Relaxed surfaces of Ti2Nb3MoC6 (C2/m)

Miller indices refer to the conventional cell with roughly a = 5.4 Å, b = 9.4 Å, c = 5.4 Å, beta = 109.4°. A slab's termination, or an adsorbate's site, needn't be the most stable one. Unless it was free, the lattice is the bulk crystal's, which may come from another functional.

A (131) slab (30 C, 5 Mo, 15 Nb and 10 Ti atoms), relaxed in r2SCAN:
60
Lattice="6.981 0 0 2.8047 8.3542 0 0 0 23.6535" pbc="T T F"
C 1.41 4.157 7.33
C 6.972 0.007 7.381
C 2.798 1.377 7.386
C 5.599 2.752 7.411
C 4.191 5.584 7.403
C 6.986 6.988 7.38
Ti 0.707 2.075 7.518
Nb 3.493 3.473 7.524
Nb 6.308 4.864 7.528
Nb 2.118 6.278 7.521
Ti 4.892 7.666 7.534
Mo 4.883 0.695 7.611
C 4.895 0.719 9.632
Nb 2.766 1.4 9.648
C 7.647 2.098 9.605
Ti 5.622 2.788 9.645
C 3.52 3.501 9.581
Mo 8.348 4.088 9.595
C 6.264 4.86 9.593
C 2.126 6.254 9.589
C 4.903 7.631 9.591
Nb 0.048 0.058 9.658
Ti 4.204 5.582 9.658
Nb 6.976 6.968 9.651
Ti 4.88 0.7 11.788
C 5.595 2.768 11.817
Nb 3.5 3.486 11.827
C 8.385 4.205 11.836
Nb 6.309 4.877 11.789
C 4.166 5.582 11.793
C 7.032 6.985 11.813
Mo 4.902 7.663 11.827
C 9.753 8.341 11.841
C 2.834 1.391 11.86
Nb 7.671 2.095 11.864
Ti 2.119 6.272 11.865
Nb 0.023 0.004 14.002
Ti 2.796 1.391 13.996
Ti 8.358 4.184 14.009
C 6.333 4.874 14.048
Nb 4.233 5.572 14.005
C 2.104 6.253 14.021
Nb 6.951 6.915 13.995
C 4.874 0.718 14.065
C 0.736 2.113 14.06
Mo 5.633 2.884 14.058
C 3.479 3.472 14.073
C 4.901 7.696 14.063
Mo 2.116 6.277 16.043
Nb 4.881 0.694 16.133
Nb 7.673 2.108 16.125
Nb 3.506 3.5 16.13
Ti 6.292 4.897 16.136
Ti 4.912 7.661 16.12
C 8.381 4.221 16.243
C 2.808 1.388 16.251
C 5.589 2.815 16.324
C 4.202 5.596 16.267
C 7.008 6.965 16.273
C 2.818 8.339 16.274

A (10-1) slab (30 C, 5 Mo, 15 Nb and 10 Ti atoms), relaxed in r2SCAN:
60
Lattice="6.2425 0 0 0 9.3547 0 0 0 23.63" pbc="T T F"
C 0.018 0 7.389
C 3.099 0 7.362
C 3.127 3.117 7.363
C 6.224 3.128 7.389
C 3.127 6.237 7.363
C 6.224 6.226 7.389
Ti 1.565 1.567 7.511
Nb 4.677 1.569 7.512
Nb 1.555 4.677 7.54
Ti 1.565 7.788 7.511
Nb 4.677 7.786 7.512
Mo 4.695 4.677 7.609
Nb 0.06 0 9.632
Mo 3.051 0 9.613
C 1.543 1.587 9.579
C 4.694 1.569 9.588
Nb 3.103 3.08 9.635
C 1.532 4.677 9.601
C 4.724 4.677 9.597
Nb 3.103 6.274 9.635
C 1.543 7.768 9.579
C 4.694 7.786 9.588
Ti 0.037 3.089 9.65
Ti 0.037 6.266 9.65
C 3.18 0 11.801
C 6.201 0 11.829
Ti 4.691 1.546 11.815
Nb 1.569 1.578 11.815
C 3.145 3.098 11.838
C 6.236 3.098 11.792
Mo 1.569 4.677 11.815
Nb 4.691 4.677 11.815
C 3.145 6.257 11.838
C 6.236 6.257 11.792
Nb 1.569 7.777 11.815
Ti 4.691 7.808 11.815
Mo 0.088 0 14.017
Nb 3.078 0 13.999
C 4.687 1.569 14.042
Nb 0.036 3.08 13.995
Ti 3.102 3.089 13.98
C 1.607 4.677 14.029
C 4.658 4.677 14.033
Nb 0.036 6.274 13.995
Ti 3.102 6.266 13.98
C 4.687 7.786 14.042
C 1.595 1.587 14.051
C 1.595 7.768 14.051
Mo 4.687 4.677 16.021
Ti 1.574 1.567 16.119
Nb 4.704 1.569 16.118
Nb 1.584 4.677 16.09
Ti 1.574 7.788 16.119
Nb 4.704 7.786 16.118
C 3.121 0 16.241
C 3.158 3.128 16.241
C 3.158 6.226 16.241
C 0.04 0 16.268
C 0.012 3.117 16.267
C 0.012 6.237 16.267
